Relaxed surfaces of Ti3Li2N4 (R-3m)

Miller indices refer to the conventional cell with roughly a = 3.0 Å, c = 30.5 Å. A slab's termination, or an adsorbate's site, needn't be the most stable one. Unless it was free, the lattice is the bulk crystal's, which may come from another functional.

A (0001) slab (4 Li, 8 N and 6 Ti atoms), relaxed in r2SCAN:
18
Lattice="3.0264 0 0 -1.5132 2.621 0 0 0 33.8249" pbc="T T F"
Li 0 0 7.262
N 0 1.747 8.226
Ti 1.513 0.874 9.326
N 0 0 10.563
Ti 0 1.747 11.786
N 1.513 0.874 13.005
Ti 0 0 14.219
N 0 1.747 15.362
Li 1.513 0.874 16.21
Li 0 1.747 17.615
N 1.513 0.874 18.463
Ti 0 0 19.606
N 0 1.747 20.82
Ti 1.513 0.874 22.039
N 0 0 23.262
Ti 0 1.747 24.499
N 1.513 0.874 25.599
Li 0 0 26.562
